Relaxed surfaces of LiNiAsO4 (Pnma)

Miller indices refer to the conventional cell with roughly a = 10.4 Å, b = 5.9 Å, c = 4.9 Å. A slab's termination, or an adsorbate's site, needn't be the most stable one. Unless it was free, the lattice is the bulk crystal's, which may come from another functional.

A (010) slab (8 As, 8 Li, 8 Ni and 32 O atoms), relaxed in r2SCAN+U:
56
Lattice="4.8609 0 0 0 10.2948 0 0 0 25.8783" pbc="T T F"
Li 2.262 4.988 7.116
O 1.113 3.322 7.232
O 1.489 8.23 7.31
O 0.879 5.719 8.341
O 1.577 0.57 8.389
O 3.459 4.093 8.391
As 2.171 9.277 8.422
As 0.282 4.134 8.451
O 3.843 9.243 8.511
Ni 2.355 2.335 8.637
Ni 0.098 7.578 8.663
Li 0.057 0.039 9.795
O 1.051 3.457 9.841
O 1.357 8.66 9.862
Li 2.391 5.079 10.067
O 3.753 6.87 10.143
O 3.531 1.761 10.157
O 1.085 1 11.428
O 1.335 6.134 11.428
Ni 2.39 7.966 11.44
As 2.758 0.945 11.459
Ni 0.017 2.795 11.489
O 3.832 4.552 11.463
As 4.521 6.103 11.466
O 3.445 9.7 11.494
O 3.529 1.742 12.769
O 3.748 6.889 12.773
Li 0.006 10.229 12.87
Li 2.437 5.213 13.008
O 1.098 3.405 13.109
O 1.318 8.553 13.104
O 1.402 0.595 14.414
Ni 2.447 2.351 14.388
O 3.515 4.146 14.45
As 0.328 4.201 14.418
O 1.015 5.741 14.383
Ni 4.82 7.476 14.437
As 2.09 9.338 14.412
O 3.765 9.308 14.449
O 1.1 3.386 15.72
O 1.323 8.571 15.734
Li 4.821 0.068 15.81
O 3.481 1.689 16.037
O 3.787 6.781 16.015
Li 2.487 5.107 16.082
Ni 4.785 2.811 17.24
Ni 2.529 7.864 17.214
As 2.712 1.013 17.426
O 1.413 6.198 17.367
O 1.028 1.054 17.486
O 4.008 4.577 17.488
As 4.601 6.164 17.455
O 3.309 9.723 17.537
O 3.543 1.825 18.645
O 3.919 7.212 18.568
Li 4.692 0.158 18.761

A (010) slab (8 As, 8 Li, 8 Ni and 32 O atoms), relaxed in r2SCAN+U with the first 22 atoms held:
56
Lattice="4.8609 0 0 0 10.2948 0 0 0 25.7104" pbc="T T F"
O 1.078 0.985 11.462
As 2.753 0.963 11.462
Ni 0.035 2.797 11.462
O 3.861 4.557 11.462
O 1.352 6.133 11.462
As 4.538 6.11 11.462
Ni 2.395 7.944 11.462
O 3.431 9.705 11.462
O 3.534 1.742 12.771
O 3.758 6.889 12.771
Li 0 0 12.939
Li 2.43 5.147 12.939
O 1.103 3.406 13.107
O 1.327 8.553 13.107
O 1.43 0.59 14.416
Ni 2.466 2.351 14.416
As 0.323 4.185 14.416
O 3.509 4.162 14.416
O 1 5.738 14.416
Ni 4.826 7.498 14.416
As 2.108 9.332 14.416
O 3.783 9.309 14.416
Li 2.275 4.901 7.093
Li 0.156 10.049 7.093
O 1.074 3.281 7.176
O 1.357 8.428 7.176
O 1.57 0.573 8.149
O 0.861 5.721 8.149
O 3.453 4.095 8.342
O 3.838 9.243 8.342
As 0.272 4.141 8.395
As 2.158 9.289 8.395
Ni 2.356 2.344 8.607
Ni 0.075 7.492 8.607
O 1.036 3.52 9.797
O 1.394 8.667 9.797
O 3.501 1.723 10.104
O 3.791 6.87 10.104
Li 2.404 4.978 10.187
Li 0.027 10.125 10.187
O 1.121 3.373 15.684
O 1.309 8.521 15.684
O 3.533 1.693 15.976
O 3.758 6.841 15.976
Li 2.45 5.075 16.139
Li 4.841 10.222 16.139
Ni 4.805 2.754 17.231
Ni 2.487 7.901 17.231
O 4.019 4.574 17.319
O 3.272 9.721 17.319
As 2.726 1.023 17.405
O 1.052 1.087 17.35
O 1.378 6.234 17.35
As 4.565 6.171 17.405
O 3.478 2.013 18.527
O 3.814 7.161 18.527

A (101) slab (12 As, 12 Li, 12 Ni and 48 O atoms), relaxed in r2SCAN+U:
84
Lattice="5.9091 0 0 0 11.3847 0 0 0 27.2467" pbc="T T F"
Li 3.17 11.125 7.316
Li 0.174 5.438 7.415
O 2.981 3.475 7.513
O 5.769 3.556 7.513
O 4.436 9.83 7.525
O 1.571 10.118 8.111
Ni 1.414 2.615 8.349
As 4.341 3.879 8.409
O 1.468 6.229 8.515
O 4.509 5.571 8.58
Ni 1.514 8.217 8.593
O 2.755 0.955 8.857
O 0.164 1.028 8.956
As 4.449 9.325 9.085
As 1.427 11.332 9.294
O 3.183 8.241 9.544
O 5.734 8.266 9.519
O 4.383 3.165 9.96
O 1.45 3.733 9.969
As 1.477 5.423 9.996
Ni 4.404 1.127 10.155
Ni 4.442 6.713 10.273
O 4.436 10.457 10.35
O 1.462 10.667 10.834
O 0.173 5.787 11.039
O 2.799 5.766 11.016
Li 2.955 3.611 11.405
Li 5.851 3.63 11.395
Li 2.982 9.337 11.447
Li 5.878 9.337 11.461
O 3.097 1.478 11.85
O 5.714 1.478 11.853
O 4.433 7.95 11.997
O 1.475 8.158 12.461
Ni 1.454 0.481 12.564
Ni 1.472 6.129 12.696
As 4.407 1.846 12.897
O 1.456 4.057 12.851
O 4.406 3.54 12.971
O 0.165 10.319 13.338
O 2.78 10.323 13.331
As 4.431 7.26 13.52
As 1.477 9.283 13.726
O 3.119 6.225 13.908
O 5.734 6.22 13.915
O 1.452 1.62 14.275
As 1.453 3.313 14.349
O 4.411 1.103 14.395
Ni 4.427 10.415 14.55
Ni 4.409 4.678 14.681
O 4.43 8.386 14.785
O 1.479 8.594 15.249
O 0.142 3.681 15.396
O 2.76 3.682 15.393
Li 0 1.549 15.841
Li 0.028 7.207 15.799
Li 2.924 7.207 15.785
Li 2.896 1.529 15.851
O 3.127 10.757 16.207
O 5.753 10.778 16.23
O 4.417 5.877 16.411
O 1.481 6.087 16.896
Ni 1.487 9.831 16.973
Ni 1.449 4.032 17.091
As 4.432 11.122 17.25
O 4.404 1.426 17.277
O 1.428 1.995 17.286
O 0.229 8.303 17.703
O 2.779 8.278 17.726
As 4.381 5.212 17.952
As 1.494 7.219 18.161
O 3.118 4.131 18.29
O 5.71 4.204 18.389
Ni 4.469 8.328 18.652
O 4.423 10.315 18.73
O 1.554 10.973 18.666
As 1.386 1.28 18.837
Ni 4.368 2.545 18.897
O 4.525 6.426 19.135
O 2.814 1.604 19.733
O 0.025 1.684 19.733
O 1.482 6.713 19.721
Li 3.13 11.107 19.831
Li 0.215 5.419 19.93

A (011) slab (12 As, 12 Li, 12 Ni and 48 O atoms), relaxed in r2SCAN+U:
84
Lattice="7.6515 0 0 0 10.2948 0 0 0 25.5334" pbc="T T F"
O 4.997 5.985 6.963
O 1.086 9.451 6.98
Li 2.738 8.763 7.292
O 2.593 7.077 8.131
O 6.236 8.562 8.199
O 2.391 1.922 8.302
As 4.053 6.173 8.258
As 0.086 9.317 8.27
Ni 0.414 2.235 8.4
Ni 4.252 3.032 8.424
O 6.224 3.31 8.35
O 7.247 0.588 8.848
O 3.386 4.667 8.85
Li 1.515 5.605 9.03
O 3.35 9.698 9.069
Li 5.365 10.088 9.147
O 7.227 5.811 9.24
As 2.895 0.935 9.612
As 6.749 4.277 9.676
O 0.719 8.621 9.741
O 4.561 6.854 9.791
O 4.429 1.688 9.88
O 0.608 3.467 9.915
Ni 6.465 7.532 9.987
Ni 2.681 7.97 10.003
Li 3.818 5.275 10.843
O 1.992 6.219 10.842
O 1.846 0.974 10.914
O 5.65 4.192 10.944
O 5.812 9.316 10.864
Li 0.025 10.205 10.875
Ni 5.022 2.372 11.775
Ni 1.195 2.822 11.773
O 7.052 6.923 11.906
O 3.233 8.606 11.89
O 6.966 1.773 11.969
O 3.143 3.421 11.954
As 0.916 6.156 12.118
As 4.748 9.361 12.147
O 4.338 0.639 12.623
O 0.507 4.58 12.588
Li 6.096 5.189 12.75
Li 2.293 0.041 12.784
O 4.051 5.786 12.91
O 0.23 9.727 12.946
As 7.474 1.009 13.415
As 3.642 4.214 13.386
O 1.337 1.775 13.627
O 5.156 3.459 13.643
O 1.424 6.921 13.565
O 5.246 8.569 13.58
Ni 3.367 7.52 13.758
Ni 7.195 7.97 13.76
O 6.543 6.122 14.619
O 2.739 9.339 14.59
Li 4.571 0.127 14.69
O 6.398 1.071 14.691
O 2.578 4.169 14.669
Li 0.713 5.057 14.658
Ni 1.924 2.385 15.546
Ni 5.708 2.823 15.531
O 0.13 8.614 15.618
O 3.828 1.706 15.742
O 3.96 6.835 15.653
O 0.018 3.473 15.793
As 5.494 6.083 15.922
As 1.641 9.424 15.858
O 1.163 0.663 16.293
Li 3.024 4.941 16.387
Li 6.875 0.458 16.504
O 5.04 4.551 16.465
O 1.142 5.736 16.685
O 5.004 9.815 16.683
Ni 0.323 7.382 17.133
Ni 4.137 8.179 17.11
O 5.998 7.07 17.231
O 2.166 8.457 17.183
As 4.337 1.026 17.275
O 2.154 3.415 17.335
As 0.652 4.169 17.264
O 5.796 1.93 17.402
Li 5.651 3.616 18.241
O 3.392 0.837 18.57
O 7.303 4.304 18.553

A (210) slab (12 As, 12 Li, 12 Ni and 48 O atoms), relaxed in r2SCAN+U:
84
Lattice="4.8609 0 0 0 15.6734 0 0 0 25.704" pbc="T T F"
Li 2.361 3.582 7.113
O 1.052 4.921 7.492
O 1.528 12.869 7.531
O 3.671 7.256 7.749
O 3.645 15.015 7.71
Li 4.555 13.198 7.822
Ni 0.061 0.777 8.176
O 1.102 2.394 8.194
Ni 2.425 8.744 8.249
O 1.291 10.224 8.432
O 3.533 3.784 8.568
As 0.348 3.909 8.616
O 3.712 11.611 8.66
As 2.037 11.782 8.661
Li 2.407 5.742 8.782
O 1.32 7.395 9.218
As 4.503 7.412 9.217
As 2.822 15.193 9.199
O 1.157 15.27 9.224
O 3.56 1.06 9.589
O 3.752 8.875 9.75
Ni 2.482 2.67 10.126
O 1.069 4.237 10.123
Ni 4.821 10.591 10.1
O 1.346 12.109 10.202
O 3.857 6.241 10.257
O 3.434 14.14 10.345
Li 2.436 7.788 11.021
Li 0.03 15.339 10.995
O 1.473 1.538 11.452
O 1.007 9.368 11.5
O 3.519 3.573 11.593
Ni 0.029 5.172 11.668
O 3.768 11.352 11.665
Ni 2.403 12.989 11.668
O 1.092 6.813 12.312
O 1.356 14.645 12.321
O 3.808 0.432 12.607
As 2.134 0.473 12.595
As 0.32 8.317 12.626
O 3.506 8.265 12.662
Li 2.447 10.113 12.823
Li 0.016 2.177 12.875
O 1.076 4.023 13.039
As 2.751 3.972 13.075
As 4.564 11.816 13.106
O 1.377 11.858 13.093
O 3.522 5.476 13.388
O 3.787 13.318 13.38
O 1.337 0.938 14.036
Ni 2.459 7.117 14.034
Ni 4.833 14.974 14.033
O 1.087 8.715 14.108
O 3.439 2.922 14.201
O 3.904 10.751 14.248
Li 0.005 4.493 14.68
Li 2.461 12.623 14.706
O 1.428 6.049 15.446
O 1.003 13.822 15.356
O 3.777 0.18 15.499
Ni 2.391 1.698 15.601
O 3.5 8.052 15.578
Ni 0.052 9.62 15.575
O 1.322 3.415 15.951
O 1.129 11.229 16.112
As 2.073 4.877 16.485
O 3.751 4.893 16.482
O 3.587 12.692 16.477
As 0.391 12.769 16.502
Li 4.836 6.549 16.914
As 4.468 0.508 17.039
O 1.282 0.679 17.04
As 2.778 8.38 17.086
O 1.102 8.505 17.132
O 3.722 2.065 17.269
Ni 4.856 3.545 17.453
O 3.531 9.895 17.508
Ni 2.491 11.512 17.525
Li 2.125 14.765 17.879
O 1.243 5.031 17.953
O 1.214 12.948 17.99
O 3.481 7.367 18.208
O 3.958 15.094 18.169
Li 4.792 8.706 18.587
